Relaxed structures from a DFT study of interstitial H in amorphous In-Ga-Zn oxide (In:Ga:Zn = 3:2:1)

They can include metastable forms and reference structures, such as a clean host or a free molecule. Learned potentials proposed many of the starting structures, and made any amorphous part.

A periodic cell (Ga24HIn36O102Zn12, charge +1), relaxed in HSE06:
175
Lattice="12.9878 0 0 0 12.9878 0 0 0 12.9878" pbc="T T T"
O 10.158 11.491 0.108
In 0.258 4.406 0.159
O 0.609 12.004 0.23
O 9.032 9.161 0.432
Ga 10.253 0.338 0.508
O 12.36 9.527 0.739
O 0.73 2.426 0.802
O 2.902 5.85 0.935
In 2.613 11.926 0.883
Ga 0.409 8.049 0.966
Ga 4.213 4.523 1.069
O 5.492 0.702 1.171
In 7.417 1.528 1.223
O 10.559 6.727 1.348
O 5.611 5.642 1.392
O 6.618 8.141 1.415
O 7.513 3.636 1.492
O 11.626 3.983 1.549
O 0.122 6.239 1.465
In 5.93 10.137 1.516
Ga 12.463 11.242 1.596
In 8.653 7.501 1.661
O 9.487 1.459 1.832
Zn 9.326 10.504 1.793
O 11.645 0.003 1.964
O 3.98 10.835 1.96
O 7.592 11.277 2.117
In 11.902 2.098 2.283
In 2.082 2.494 2.354
Ga 11.549 5.605 2.389
O 1.55 8.315 2.378
O 2.796 0.466 2.541
O 4.022 3.281 2.465
In 1.948 6.323 2.802
O 10.935 10.631 2.819
O 0.886 10.992 2.838
In 5.603 7.13 3.006
In 4.838 0.681 3.114
O 1.472 4.343 3.127
Ga 7.362 4.449 3.115
O 7.639 6.263 3.198
O 8.926 8.435 3.517
O 6.935 1.235 3.618
O 0.561 1.714 3.602
O 5.357 9.258 3.577
Zn 9.1 1.71 3.711
Ga 0.882 9.33 3.846
Ga 3.878 10.472 3.774
Zn 10.866 12.322 3.784
O 3.856 6.36 3.863
O 12.345 8.178 4.023
In 7.455 12.015 4.037
In 1.333 12.732 4.008
Zn 4.101 4.361 4.136
O 10.998 2.432 4.249
O 8.581 3.544 4.175
O 11.114 5.471 4.175
O 5.382 11.874 4.163
O 6.02 4.284 4.425
In 10.626 9.178 4.362
O 2.703 9.134 4.581
O 9.215 12.939 4.565
Ga 8.229 7.239 4.828
Ga 10.199 4.012 4.91
O 2.958 11.716 4.896
O 12.415 12.635 4.915
Zn 1.189 4.398 5.023
O 1.245 6.379 5.032
O 4.623 1.359 5.129
Zn 12.306 6.758 5.344
O 6.385 7.567 5.299
Ga 6.11 9.405 5.318
O 7.605 10.428 5.421
In 6.58 2.463 5.452
In 12.451 1.706 5.627
O 2.971 3.685 5.618
O 0.418 10.124 5.571
In 2.977 7.305 5.705
O 10.576 10.716 5.732
O 1.54 0.926 5.965
Ga 3.096 1.887 5.954
O 8.157 5.729 5.975
O 9.416 8.068 6.087
Zn 4.764 12.291 6.058
O 0.003 3.65 6.28
Ga 12.191 11.362 6.281
O 4.874 10.155 6.446
In 2.258 10.406 6.421
Zn 9.225 0.276 6.514
In 6.142 5.636 6.504
O 8.223 1.947 6.638
O 10.28 3.823 6.766
O 4.1 5.987 6.809
O 11.081 0.678 6.912
O 11.478 6.326 7.045
In 9.012 9.93 6.982
O 5.688 3.541 7.067
O 2.647 8.611 7.343
Ga 11.872 4.575 7.396
O 5.846 0.079 7.506
In 9.395 6.308 7.536
O 3.135 11.972 7.636
In 3.637 4.153 7.689
O 3.291 1.874 7.81
O 0.23 11.751 7.767
O 8.78 11.899 7.846
Ga 8.917 2.98 8.018
In 1.606 0.433 8.062
Zn 4.532 9.503 8.187
H 3.771 11.697 8.329
O 0.038 1.774 8.414
O 7.312 9.646 8.434
O 10.639 10.009 8.431
O 8.573 4.673 8.648
O 6.146 6.199 8.634
Ga 11.359 0.961 8.673
In 5.288 1.745 8.688
In 6.762 11.71 8.75
O 2.053 4.177 9.072
Zn 1.773 8.466 9.065
O 12.153 4.442 9.2
O 9.356 7.575 9.171
O 7.264 2.385 9.265
O 10.095 2.136 9.357
Ga 0.548 3.231 9.398
O 0.177 7.458 9.404
Ga 9.762 11.396 9.422
O 4.699 3.708 9.543
In 11.347 8.405 9.541
O 4.847 11.032 9.597
Ga 0.008 11.356 9.631
In 6.745 4.439 9.656
O 3.996 8.458 9.669
O 1.627 10.295 9.724
O 11.294 12.438 9.722
Ga 8.039 8.667 9.841
Ga 5.132 7.047 9.86
O 1.201 12.883 10.167
O 8.068 12.422 10.28
O 4.639 0.769 10.443
Zn 12.95 5.903 10.479
O 9.099 10.042 10.708
In 3.183 12.263 10.674
O 6.542 8.047 10.81
O 12.25 10.073 10.819
In 3.152 4.325 10.879
In 8.076 1.497 10.962
O 0.175 2.72 11.112
O 3.967 6.206 11.053
In 10.981 3.058 11.197
In 4.782 9.67 11.344
O 10.963 7.655 11.528
O 6.482 5.087 11.603
Zn 1.226 9.813 11.603
O 9.003 3.294 11.703
O 1.4 5.276 11.661
O 11.532 5.003 11.878
O 3.062 10.732 12.082
In 0.549 0.92 12.212
In 8.13 11.321 12.182
O 6.643 2.37 12.287
In 10.789 9.582 12.325
O 11.372 1.322 12.409
In 4.695 1.573 12.399
O 1.46 8.068 12.421
O 2.795 0.535 12.474
Ga 10.312 6.258 12.517
Ga 2.981 7.029 12.475
O 6.215 10.673 12.505
O 3.767 3.429 12.638
O 8.439 0.361 12.729
Ga 7.695 4.189 12.695
In 6.23 6.888 12.694
O 4.471 8.135 12.748
O 8.483 6.038 12.924

A periodic cell (Ga24HIn36O102Zn12, charge +1), relaxed in r2SCAN:
175
Lattice="12.9878 0 0 0 12.9878 0 0 0 12.9878" pbc="T T T"
O 10.221 11.451 0.116
O 0.646 11.78 0.071
In 0.306 4.397 0.164
O 8.972 9.174 0.444
Ga 10.333 0.318 0.468
O 12.389 9.484 0.628
O 0.727 2.393 0.784
O 2.954 5.839 0.938
Ga 0.464 8.027 0.966
In 2.624 11.935 0.957
Ga 4.228 4.468 1.069
O 5.469 0.625 1.161
In 7.418 1.455 1.226
O 10.589 6.761 1.329
O 6.582 8.111 1.42
O 7.551 3.565 1.466
O 5.661 5.547 1.456
O 0.165 6.242 1.463
Ga 12.466 11.199 1.548
O 11.652 4.022 1.556
In 8.642 7.477 1.643
In 5.931 10.146 1.611
O 9.622 1.479 1.816
Zn 9.319 10.483 1.841
O 11.744 12.962 1.888
O 3.964 10.827 2.061
O 7.615 11.296 2.172
In 11.859 2.112 2.279
In 2.067 2.503 2.357
Ga 11.569 5.645 2.403
O 1.592 8.346 2.377
O 4.033 3.243 2.481
O 2.773 0.467 2.563
In 1.998 6.353 2.827
O 10.989 10.6 2.777
O 0.93 11.007 2.768
Ga 7.316 4.448 3.047
In 5.606 7.121 3.046
In 4.834 0.684 3.125
O 1.494 4.369 3.143
O 7.682 6.249 3.18
O 8.946 8.461 3.487
O 6.959 1.227 3.557
O 0.533 1.746 3.597
O 5.359 9.255 3.638
Zn 9.107 1.718 3.682
Zn 10.857 12.318 3.702
Ga 0.892 9.349 3.845
O 3.862 6.38 3.925
Ga 3.878 10.486 3.899
O 12.373 8.133 3.965
In 1.317 12.733 4.015
Zn 4.083 4.369 4.129
In 7.426 12.027 4.103
O 8.525 3.529 4.154
O 11.071 5.511 4.186
O 5.344 11.896 4.246
O 10.97 2.479 4.272
O 6.003 4.333 4.396
In 10.674 9.165 4.364
O 9.234 12.951 4.531
O 2.658 9.168 4.653
Ga 8.29 7.218 4.794
Ga 10.125 4.052 4.915
O 12.378 12.674 4.853
Zn 1.188 4.431 5.036
O 2.92 11.743 5.014
O 4.647 1.46 5.087
O 1.245 6.402 5.067
O 6.441 7.54 5.3
In 6.6 2.501 5.423
Zn 12.307 6.767 5.355
Ga 6.117 9.372 5.386
O 7.604 10.409 5.439
O 0.292 10.191 5.485
In 12.448 1.737 5.611
O 2.97 3.726 5.627
O 10.51 10.758 5.673
In 2.933 7.386 5.818
O 1.533 0.952 5.946
Ga 3.102 1.91 5.916
O 8.213 5.683 5.926
O 9.481 8.037 6.053
Zn 4.643 12.192 6.218
O 0.037 3.661 6.311
Ga 12.082 11.466 6.276
Zn 9.237 0.254 6.484
In 6.153 5.66 6.472
O 4.865 10.125 6.472
O 8.259 1.935 6.599
In 2.03 10.514 6.561
O 10.286 3.833 6.774
O 11.137 0.523 6.896
O 4.099 6.065 6.89
In 9.023 9.904 6.96
O 5.733 3.594 7.06
O 11.52 6.35 7.084
Ga 11.884 4.582 7.405
O 2.491 8.704 7.446
O 5.869 0.055 7.472
In 9.407 6.265 7.519
In 3.66 4.166 7.68
O 3.312 1.885 7.772
O 0.249 11.642 7.751
O 8.8 11.906 7.833
O 3.086 11.834 7.916
In 1.667 0.408 8.039
Ga 8.897 2.955 8.015
Zn 4.293 9.771 8.248
O 0.045 1.75 8.372
O 7.381 9.608 8.398
O 10.644 9.994 8.385
O 6.2 6.208 8.614
Ga 11.367 0.937 8.652
In 5.275 1.679 8.694
O 8.58 4.647 8.663
In 6.802 11.677 8.72
O 2.058 4.201 9.063
O 7.274 2.341 9.238
O 12.149 4.417 9.219
O 9.384 7.525 9.159
O 10.106 2.112 9.322
Zn 1.847 8.51 9.296
Ga 0.574 3.209 9.351
Ga 9.772 11.364 9.417
O 4.709 3.65 9.539
O 0.236 7.471 9.466
In 11.365 8.361 9.477
In 6.731 4.414 9.641
Ga 12.977 11.385 9.645
Ga 5.079 7.059 9.741
O 3.951 8.493 9.679
O 5.052 10.937 9.74
O 11.295 12.429 9.711
Ga 8.059 8.617 9.804
O 1.628 10.342 10.056
O 1.155 12.901 10.153
O 8.126 12.381 10.29
O 4.546 0.666 10.388
In 3.177 11.997 10.359
Zn 12.96 5.896 10.49
O 9.098 9.987 10.701
O 12.099 10.076 10.74
O 6.561 7.992 10.78
In 8.113 1.457 10.945
In 3.16 4.27 10.876
O 3.986 6.164 10.963
O 0.288 2.773 11.109
In 11.036 3.048 11.147
In 5.074 9.566 11.348
O 10.972 7.596 11.498
O 6.469 5.004 11.625
O 9.043 3.253 11.69
O 1.474 5.401 11.705
O 11.588 4.982 11.875
Zn 0.757 9.997 11.87
In 0.633 0.887 12.133
O 3.351 10.663 12.228
In 8.181 11.299 12.214
O 11.439 1.271 12.31
In 4.666 1.452 12.349
O 6.635 2.272 12.256
In 10.7 9.5 12.299
O 2.775 0.416 12.45
Ga 2.929 6.949 12.388
O 1.56 8.228 12.447
H 2.913 9.803 12.391
Ga 10.337 6.21 12.518
O 3.756 3.358 12.644
O 6.289 10.673 12.611
Ga 7.726 4.13 12.68
In 6.189 6.799 12.704
O 4.458 8.055 12.705
O 8.503 0.345 12.754
O 8.505 5.984 12.92

A periodic cell (Ga24HIn36O102Zn12, charge +1), relaxed in HSE06:
175
Lattice="12.9878 0 0 0 12.9878 0 0 0 12.9878" pbc="T T T"
In 0.262 4.384 0.136
O 10.162 11.448 0.101
O 0.691 11.762 0.12
Ga 10.31 0.304 0.477
O 9.005 9.125 0.464
O 12.387 9.481 0.639
O 0.702 2.409 0.798
O 2.948 5.883 0.931
In 2.671 11.991 0.946
Ga 0.465 8.021 0.977
Ga 4.211 4.497 1.053
O 5.469 0.661 1.176
In 7.411 1.474 1.202
O 10.567 6.714 1.334
O 5.637 5.582 1.41
O 0.15 6.229 1.449
O 6.597 8.11 1.429
O 7.527 3.575 1.461
O 11.633 3.989 1.54
In 5.943 10.134 1.597
Ga 12.492 11.185 1.587
In 8.644 7.456 1.664
O 9.583 1.45 1.81
Zn 9.31 10.481 1.812
O 11.724 12.938 1.895
O 3.966 10.822 2.026
O 7.607 11.277 2.177
In 11.873 2.086 2.26
In 2.059 2.485 2.346
Ga 11.57 5.606 2.383
O 1.566 8.309 2.408
O 3.997 3.271 2.454
O 2.798 0.466 2.617
In 1.986 6.32 2.821
O 10.969 10.591 2.779
O 0.905 10.986 2.841
In 5.6 7.112 3.025
In 4.857 0.69 3.138
O 1.478 4.349 3.138
Ga 7.344 4.426 3.069
O 7.65 6.237 3.19
O 8.928 8.427 3.5
O 6.964 1.227 3.588
O 0.531 1.698 3.58
O 5.358 9.257 3.61
Zn 9.099 1.707 3.678
Zn 10.883 12.292 3.742
O 3.865 6.366 3.897
Ga 0.903 9.328 3.88
Ga 3.882 10.484 3.865
O 12.364 8.163 4.011
In 1.336 12.721 4.039
O 8.575 3.541 4.146
Zn 4.097 4.358 4.123
In 7.443 12.028 4.082
O 10.989 2.441 4.242
O 11.115 5.479 4.168
O 5.364 11.889 4.219
In 10.641 9.149 4.343
O 6.014 4.273 4.38
O 9.241 12.935 4.534
O 2.693 9.154 4.643
Ga 8.249 7.217 4.814
Ga 10.185 4.019 4.891
O 12.407 12.628 4.906
Zn 1.205 4.417 5.039
O 2.949 11.729 5.013
O 4.656 1.424 5.116
O 1.255 6.392 5.061
Zn 12.313 6.758 5.349
O 6.408 7.556 5.297
Ga 6.122 9.391 5.348
O 7.612 10.418 5.427
In 6.583 2.498 5.458
In 12.454 1.713 5.591
O 2.981 3.706 5.627
O 0.381 10.134 5.564
O 10.557 10.716 5.681
In 2.939 7.367 5.792
O 1.543 0.953 5.946
Ga 3.114 1.901 5.932
O 8.156 5.713 5.964
O 9.458 8.036 6.053
Zn 4.702 12.217 6.175
O 0.008 3.645 6.274
Ga 12.148 11.365 6.282
Zn 9.25 0.277 6.479
In 6.129 5.678 6.503
O 4.889 10.147 6.46
O 8.237 1.944 6.614
In 2.134 10.501 6.568
O 10.272 3.856 6.756
O 11.11 0.656 6.894
O 4.079 6.039 6.86
In 9.036 9.902 6.948
O 5.717 3.623 7.059
O 11.505 6.334 7.063
Ga 11.885 4.573 7.386
O 2.562 8.686 7.438
O 5.85 0.063 7.51
In 9.409 6.258 7.514
In 3.662 4.154 7.686
O 3.309 1.878 7.783
O 0.225 11.668 7.78
O 8.818 11.898 7.814
O 3.047 11.864 7.945
In 1.631 0.421 8.036
Ga 8.907 2.97 8.005
Zn 4.411 9.659 8.222
O 0.058 1.757 8.409
O 7.4 9.611 8.383
O 10.641 9.986 8.39
O 6.147 6.194 8.636
Ga 11.364 0.97 8.651
O 8.553 4.648 8.651
In 6.832 11.681 8.689
In 5.231 1.654 8.756
O 2.065 4.183 9.07
O 9.391 7.524 9.147
O 7.231 2.336 9.246
O 12.174 4.44 9.188
O 10.106 2.144 9.332
Zn 1.84 8.516 9.264
Ga 0.565 3.222 9.38
Ga 9.784 11.368 9.399
O 0.215 7.493 9.464
In 11.355 8.376 9.497
O 4.688 3.647 9.55
In 6.709 4.4 9.624
O 3.981 8.491 9.697
O 5.098 10.912 9.684
Ga 12.97 11.404 9.663
O 11.283 12.451 9.694
Ga 5.093 7.054 9.806
Ga 8.078 8.626 9.791
O 1.609 10.321 10.062
In 3.19 11.929 10.212
O 1.173 12.884 10.186
O 8.118 12.404 10.261
O 4.48 0.634 10.429
Zn 12.956 5.892 10.463
O 9.095 10.005 10.692
O 6.584 8.006 10.779
O 12.082 10.103 10.76
In 8.073 1.472 10.941
In 3.143 4.313 10.881
O 3.968 6.193 11.015
O 0.222 2.755 11.115
In 11.001 3.017 11.191
In 5.117 9.6 11.329
O 10.953 7.608 11.504
O 6.485 5.034 11.594
O 9.014 3.24 11.706
O 1.421 5.352 11.688
O 11.534 4.967 11.864
Zn 0.737 10.001 11.89
O 3.414 10.782 12.142
In 0.637 0.896 12.151
O 6.6 2.275 12.25
In 8.177 11.34 12.165
O 11.437 1.251 12.343
In 10.692 9.503 12.312
H 2.921 9.955 12.262
In 4.631 1.48 12.366
Ga 2.986 7.034 12.437
Ga 10.316 6.215 12.513
O 1.575 8.246 12.473
O 2.724 0.581 12.614
O 3.772 3.404 12.62
O 6.329 10.665 12.609
O 8.487 0.365 12.728
Ga 7.703 4.143 12.675
In 6.229 6.819 12.705
O 4.515 8.115 12.697
O 8.484 5.994 12.923

A periodic cell (Ga24HIn36O102Zn12, charge +1), relaxed in r2SCAN:
175
Lattice="12.9878 0 0 0 12.9878 0 0 0 12.9878" pbc="T T T"
O 10.216 11.424 0.033
O 0.79 11.75 0.111
In 0.273 4.432 0.215
O 8.951 9.163 0.421
Ga 10.347 0.277 0.455
O 12.308 9.474 0.695
O 0.632 2.428 0.819
In 2.833 12.085 0.852
O 2.926 5.854 0.965
Ga 0.429 8.063 0.968
O 5.438 0.629 1.143
Ga 4.208 4.493 1.086
In 7.413 1.435 1.218
O 10.578 6.799 1.318
O 6.57 8.106 1.417
O 7.535 3.547 1.47
O 5.647 5.559 1.462
O 0.134 6.265 1.479
Ga 12.536 11.177 1.536
O 11.592 4.056 1.599
In 8.617 7.474 1.636
In 5.945 10.146 1.599
O 9.66 1.462 1.81
Zn 9.326 10.494 1.791
O 11.769 12.925 1.845
O 3.97 10.83 2.016
O 7.623 11.309 2.147
In 11.834 2.117 2.271
In 2.043 2.478 2.333
Ga 11.532 5.686 2.427
O 1.566 8.344 2.383
O 4.007 3.236 2.471
O 2.788 0.472 2.61
In 1.952 6.349 2.834
O 10.949 10.608 2.776
O 0.867 10.971 2.866
Ga 7.297 4.435 3.048
In 5.579 7.123 3.038
In 4.846 0.719 3.128
O 1.478 4.352 3.143
O 7.662 6.234 3.175
O 6.971 1.226 3.538
O 8.888 8.458 3.481
O 0.501 1.72 3.59
O 5.342 9.264 3.61
Zn 9.109 1.712 3.671
Zn 10.885 12.309 3.696
O 3.834 6.37 3.921
Ga 0.872 9.329 3.872
Ga 3.856 10.496 3.853
O 12.341 8.125 3.984
In 1.309 12.72 4.01
Zn 4.056 4.357 4.12
In 7.438 12.024 4.081
O 8.515 3.52 4.158
O 11.04 5.542 4.217
O 5.351 11.899 4.217
O 10.96 2.48 4.291
In 10.628 9.16 4.317
O 5.976 4.307 4.388
O 9.247 12.944 4.524
O 2.668 9.165 4.635
Ga 8.245 7.203 4.783
Ga 10.12 4.051 4.912
O 12.38 12.638 4.894
Zn 1.16 4.415 5.035
O 2.93 11.741 5.012
O 4.666 1.449 5.11
O 1.206 6.393 5.082
O 6.396 7.544 5.283
In 6.617 2.512 5.434
Zn 12.273 6.796 5.403
Ga 6.1 9.383 5.35
O 7.597 10.406 5.422
In 12.438 1.721 5.616
O 2.949 3.718 5.622
O 0.327 10.102 5.567
O 10.521 10.717 5.682
In 2.923 7.369 5.781
O 1.528 0.964 5.938
Ga 3.106 1.905 5.91
O 8.122 5.661 5.91
O 9.455 7.986 6.034
Zn 4.677 12.211 6.181
O 12.986 3.671 6.325
Ga 12.116 11.376 6.276
Zn 9.256 0.24 6.474
In 6.097 5.663 6.481
O 4.862 10.136 6.459
O 8.275 1.929 6.606
In 2.098 10.504 6.568
O 10.241 3.949 6.785
O 11.12 0.578 6.923
O 4.061 6.044 6.88
In 9.01 9.862 6.935
O 5.719 3.577 7.074
O 11.507 6.421 7.187
Ga 11.874 4.617 7.425
O 2.533 8.672 7.421
O 5.883 0.063 7.462
In 9.343 6.175 7.482
In 3.629 4.156 7.685
O 3.3 1.897 7.772
O 0.258 11.652 7.754
O 8.831 11.873 7.818
O 3.087 11.889 7.915
In 1.638 0.432 8.026
Ga 8.867 2.915 8.06
Zn 4.413 9.654 8.226
O 0.029 1.745 8.416
O 7.371 9.591 8.364
O 10.632 9.909 8.367
O 6.157 6.209 8.627
Ga 11.367 0.888 8.691
In 5.28 1.699 8.668
O 8.549 4.609 8.691
In 6.832 11.679 8.695
O 2.028 4.226 9.066
O 9.257 7.448 9.118
O 12.128 4.432 9.237
Zn 1.858 8.454 9.236
O 7.269 2.327 9.254
In 11.24 8.156 9.3
O 10.096 2.067 9.354
Ga 0.553 3.222 9.369
Ga 9.781 11.304 9.396
O 4.682 3.661 9.545
O 0.198 7.51 9.54
In 6.699 4.414 9.653
O 3.92 8.484 9.687
O 5.119 10.88 9.669
Ga 0.074 11.368 9.651
O 11.335 12.331 9.716
Ga 5.077 7.071 9.791
Ga 8 8.609 9.799
O 1.612 10.272 9.998
In 3.295 12.012 10.171
O 1.215 12.875 10.172
O 8.158 12.368 10.274
O 4.58 0.697 10.383
Zn 12.939 5.906 10.54
O 9.107 9.948 10.674
O 12.143 9.948 10.695
O 6.51 8.02 10.8
H 12.826 9.257 10.792
In 3.131 4.308 10.88
In 8.135 1.441 10.952
O 3.98 6.188 11.017
O 0.273 2.78 11.12
In 11.039 3.036 11.171
O 10.921 7.56 11.428
In 4.921 9.627 11.41
O 6.469 5.019 11.631
O 9.051 3.246 11.706
O 1.449 5.405 11.733
O 11.576 4.977 11.899
Zn 1.57 10.132 12.013
O 3.37 10.961 12.035
In 0.641 0.904 12.15
In 8.175 11.271 12.181
O 11.441 1.224 12.275
In 4.675 1.533 12.326
O 6.658 2.282 12.253
In 10.707 9.44 12.307
Ga 2.908 6.978 12.431
O 1.496 8.206 12.426
Ga 10.314 6.2 12.518
O 2.722 0.763 12.626
O 3.804 3.441 12.623
O 6.287 10.654 12.598
Ga 7.718 4.124 12.684
In 6.153 6.817 12.702
O 8.5 0.325 12.763
O 4.42 8.084 12.756
O 8.497 5.966 12.936

A periodic cell (Ga24HIn36O102Zn12, charge +1), relaxed in HSE06:
175
Lattice="12.9878 0 0 0 12.9878 0 0 0 12.9878" pbc="T T T"
O 10.162 11.423 0.036
O 0.813 11.752 0.146
In 0.247 4.41 0.176
Ga 10.326 0.269 0.464
O 8.982 9.118 0.452
O 12.315 9.475 0.698
O 0.652 2.423 0.81
In 2.852 12.099 0.848
O 2.916 5.878 0.946
Ga 0.43 8.052 0.972
Ga 4.196 4.515 1.063
O 5.441 0.67 1.15
In 7.41 1.46 1.215
O 10.556 6.733 1.326
O 5.625 5.591 1.415
O 6.588 8.105 1.431
O 7.529 3.562 1.471
O 0.124 6.249 1.457
O 11.606 4.01 1.57
In 5.959 10.129 1.595
Ga 12.549 11.167 1.559
In 8.625 7.451 1.662
O 9.643 1.446 1.808
Zn 9.319 10.484 1.784
O 11.751 12.902 1.853
O 3.991 10.842 2.001
O 7.616 11.285 2.161
In 11.847 2.084 2.253
In 2.039 2.477 2.335
O 3.974 3.273 2.445
Ga 11.545 5.631 2.401
O 1.542 8.311 2.406
O 2.806 0.475 2.617
In 1.948 6.321 2.822
O 10.935 10.595 2.788
O 0.858 10.959 2.899
In 5.577 7.113 3.02
In 4.862 0.698 3.132
O 1.452 4.342 3.136
Ga 7.329 4.419 3.071
O 7.633 6.228 3.188
O 6.979 1.219 3.543
O 8.892 8.422 3.499
O 0.506 1.681 3.57
O 5.344 9.262 3.601
Zn 9.109 1.698 3.671
Zn 10.901 12.285 3.728
Ga 3.866 10.49 3.832
O 3.838 6.362 3.892
Ga 0.881 9.314 3.893
O 12.337 8.153 4.03
In 1.327 12.711 4.016
Zn 4.074 4.353 4.114
In 7.453 12.017 4.071
O 8.556 3.523 4.157
O 11.085 5.497 4.191
O 5.373 11.895 4.21
O 10.981 2.445 4.262
In 10.611 9.15 4.319
O 5.991 4.259 4.372
O 9.249 12.927 4.532
O 2.693 9.153 4.626
Ga 8.212 7.209 4.806
Ga 10.171 4.017 4.896
O 12.403 12.614 4.923
Zn 1.177 4.409 5.037
O 2.953 11.733 4.995
O 4.675 1.43 5.109
O 1.221 6.385 5.071
O 6.371 7.556 5.291
Ga 6.095 9.393 5.341
In 6.605 2.508 5.447
Zn 12.283 6.774 5.387
O 7.595 10.41 5.423
In 12.449 1.703 5.598
O 2.959 3.698 5.615
O 0.397 10.088 5.604
O 10.558 10.684 5.701
In 2.926 7.355 5.767
O 1.544 0.957 5.93
Ga 3.121 1.895 5.914
O 8.087 5.686 5.939
O 9.424 7.997 6.051
Zn 4.723 12.22 6.158
O 12.964 3.653 6.287
Ga 12.165 11.324 6.276
Zn 9.261 0.261 6.477
In 6.086 5.676 6.512
O 4.864 10.149 6.459
In 2.18 10.483 6.55
O 8.243 1.933 6.621
O 10.233 3.933 6.769
O 4.049 6.016 6.845
O 11.099 0.679 6.914
In 9.011 9.874 6.937
O 5.704 3.59 7.066
O 11.487 6.384 7.146
Ga 11.867 4.594 7.403
O 2.556 8.652 7.412
O 5.87 0.068 7.495
In 9.349 6.187 7.477
In 3.631 4.144 7.68
O 3.309 1.879 7.769
O 0.229 11.68 7.773
O 8.836 11.879 7.817
O 3.061 11.873 7.938
In 1.631 0.418 8.013
Ga 8.873 2.93 8.051
Zn 4.447 9.674 8.242
O 0.054 1.736 8.426
O 7.377 9.616 8.371
O 10.611 9.907 8.387
O 6.114 6.214 8.639
Ga 11.372 0.917 8.679
In 5.269 1.705 8.692
O 8.529 4.622 8.665
In 6.845 11.696 8.697
O 2.042 4.187 9.066
O 9.255 7.457 9.117
O 12.159 4.439 9.201
Zn 1.831 8.476 9.211
O 7.253 2.344 9.262
In 11.216 8.183 9.348
O 10.106 2.097 9.354
Ga 0.551 3.215 9.381
Ga 9.785 11.317 9.391
O 4.678 3.676 9.539
O 0.162 7.526 9.535
In 6.691 4.426 9.639
O 3.937 8.513 9.697
O 5.131 10.914 9.679
Ga 0.062 11.392 9.657
O 11.322 12.36 9.704
Ga 5.075 7.093 9.822
Ga 8.007 8.628 9.796
O 1.573 10.268 10.014
In 3.295 12.031 10.174
O 1.221 12.873 10.186
O 8.144 12.401 10.267
O 4.565 0.716 10.401
Zn 12.937 5.889 10.5
O 9.093 9.975 10.68
O 12.116 9.98 10.716
O 6.523 8.033 10.797
H 12.81 9.307 10.794
In 3.13 4.34 10.871
In 8.099 1.464 10.957
O 3.947 6.222 11.024
O 0.215 2.748 11.113
In 11.012 3.007 11.202
O 10.894 7.577 11.447
In 4.937 9.658 11.403
O 6.477 5.045 11.605
O 9.03 3.241 11.714
O 1.406 5.345 11.702
O 11.532 4.964 11.88
Zn 1.578 10.142 12.017
O 3.378 10.976 12.022
In 0.645 0.905 12.158
In 8.162 11.31 12.154
O 11.44 1.212 12.311
In 4.662 1.558 12.336
O 6.64 2.302 12.261
In 10.698 9.448 12.33
Ga 10.294 6.199 12.513
Ga 2.962 7.037 12.462
O 1.524 8.214 12.455
O 2.724 0.768 12.633
O 3.809 3.464 12.597
O 6.312 10.643 12.603
Ga 7.694 4.132 12.679
In 6.204 6.837 12.699
O 4.477 8.114 12.747
O 8.479 0.346 12.755
O 8.474 5.98 12.934
